Relaxed crystal structures

PmUSn3 (P4/mmm), relaxed in r2SCAN:
{"group": "P4/mmm", "cell": {"a": 4.539, "c": 14.281}, "sites": [["Pm", "2g", 0, 0, 0.3361], ["U", "1a", 0, 0, 0], ["U", "1c", 0.5, 0.5, 0], ["Sn", "2e", 0, 0.5, 0.5], ["Sn", "4i", 0, 0.5, 0.1711]]}

PmUSn3 (Immm), relaxed in r2SCAN:
{"group": "Immm", "cell": {"a": 4.577, "b": 4.44, "c": 27.246}, "sites": [["U", "4i", 0, 0, 0.0844], ["Pm", "4j", 0.5, 0, 0.3006], ["Sn", "4i", 0, 0, 0.3951], ["Sn", "4j", 0.5, 0, 0.1822], ["Sn", "2b", 0, 0.5, 0.5], ["Sn", "2d", 0.5, 0, 0.5]]}

PmUSn3 (C2/m), relaxed in r2SCAN:
{"group": "C2/m", "cell": {"a": 27.401, "b": 4.628, "c": 4.431, "beta": 94.59}, "sites": [["Pm", "4i", 0.0856, 0, 0.543], ["U", "4i", 0.2027, 0, 0.1009], ["Sn", "2a", 0, 0, 0], ["Sn", "2d", 0, 0.5, 0.5], ["Sn", "4i", 0.3136, 0, 0.4083], ["Sn", "4i", 0.3889, 0, 0.9428]]}

PmUSn3 (Pmmn), relaxed in r2SCAN:
{"group": "Pmmn", "origin": 1, "cell": {"a": 4.553, "b": 4.392, "c": 13.927}, "sites": [["U", "2a", 0, 0, 0.1771], ["Pm", "2b", 0, 0.5, 0.4033], ["Sn", "2a", 0, 0, 0.7851], ["Sn", "2b", 0, 0.5, 0.635], ["Sn", "2b", 0, 0.5, -0.0029]]}

PmUSn3 (P-4m2), relaxed in r2SCAN:
{"group": "P-4m2", "cell": {"a": 4.515, "c": 13.587}, "sites": [["U", "2e", 0, 0, 0.1684], ["Pm", "2g", 0, 0.5, 0.3993], ["Sn", "2f", 0.5, 0.5, 0.2083], ["Sn", "2g", 0, 0.5, 0.6365], ["Sn", "2g", 0, 0.5, 0.9981]]}

PmUSn3 (Pmma), relaxed in r2SCAN:
{"group": "Pmma", "cell": {"a": 4.436, "b": 4.568, "c": 27.324}, "sites": [["U", "2e", 0.25, 0, 0.9408], ["U", "2e", 0.25, 0, 0.7719], ["Pm", "2e", 0.25, 0, 0.3435], ["Pm", "2f", 0.25, 0.5, 0.5576], ["Sn", "2f", 0.25, 0.5, 0.0374], ["Sn", "2f", 0.25, 0.5, 0.8562], ["Sn", "2e", 0.25, 0, 0.1429], ["Sn", "2f", 0.25, 0.5, 0.2482], ["Sn", "2f", 0.25, 0.5, 0.6749], ["Sn", "2e", 0.25, 0, 0.4613]]}

PmUSn3 (Pmma), relaxed in r2SCAN:
{"group": "Pmma", "cell": {"a": 4.36, "b": 4.649, "c": 54.67}, "sites": [["U", "2e", 0.25, 0, 0.9712], ["U", "2e", 0.25, 0, 0.8865], ["U", "2e", 0.25, 0, 0.171], ["U", "2e", 0.25, 0, 0.2559], ["Pm", "2e", 0.25, 0, 0.6854], ["Pm", "2f", 0.25, 0.5, 0.3648], ["Pm", "2f", 0.25, 0.5, 0.5778], ["Pm", "2e", 0.25, 0, 0.4711], ["Sn", "2f", 0.25, 0.5, 0.0194], ["Sn", "2f", 0.25, 0.5, 0.9288], ["Sn", "2e", 0.25, 0, 0.0712], ["Sn", "2f", 0.25, 0.5, 0.123], ["Sn", "2f", 0.25, 0.5, 0.8381], ["Sn", "2f", 0.25, 0.5, 0.2137], ["Sn", "2e", 0.25, 0, 0.7866], ["Sn", "2f", 0.25, 0.5, 0.732], ["Sn", "2f", 0.25, 0.5, 0.3062], ["Sn", "2e", 0.25, 0, 0.626], ["Sn", "2e", 0.25, 0, 0.4125], ["Sn", "2f", 0.25, 0.5, 0.5191]]}

PmUSn3 (Cmmm), relaxed in r2SCAN:
{"group": "Cmmm", "cell": {"a": 26.201, "b": 4.686, "c": 4.459}, "sites": [["Pm", "4g", 0.0881, 0, 0], ["U", "4h", 0.2016, 0, 0.5], ["Sn", "4h", 0.3897, 0, 0.5], ["Sn", "4g", 0.3052, 0, 0], ["Sn", "2b", 0.5, 0, 0], ["Sn", "2d", 0, 0, 0.5]]}

PmUSn3 (P-1), relaxed in r2SCAN:
{"group": "P-1", "cell": {"a": 4.611, "b": 4.516, "c": 13.318, "alpha": 89.76, "beta": 80.13, "gamma": 88.58}, "sites": [["Pm", "2i", 0.4321, 0.7515, 0.1334], ["U", "2i", 0.2422, 0.7636, 0.4887], ["Sn", "2i", 0.0383, 0.7494, 0.9258], ["Sn", "2i", 0.1612, 0.2585, 0.6843], ["Sn", "2i", 0.3563, 0.2559, 0.3159]]}
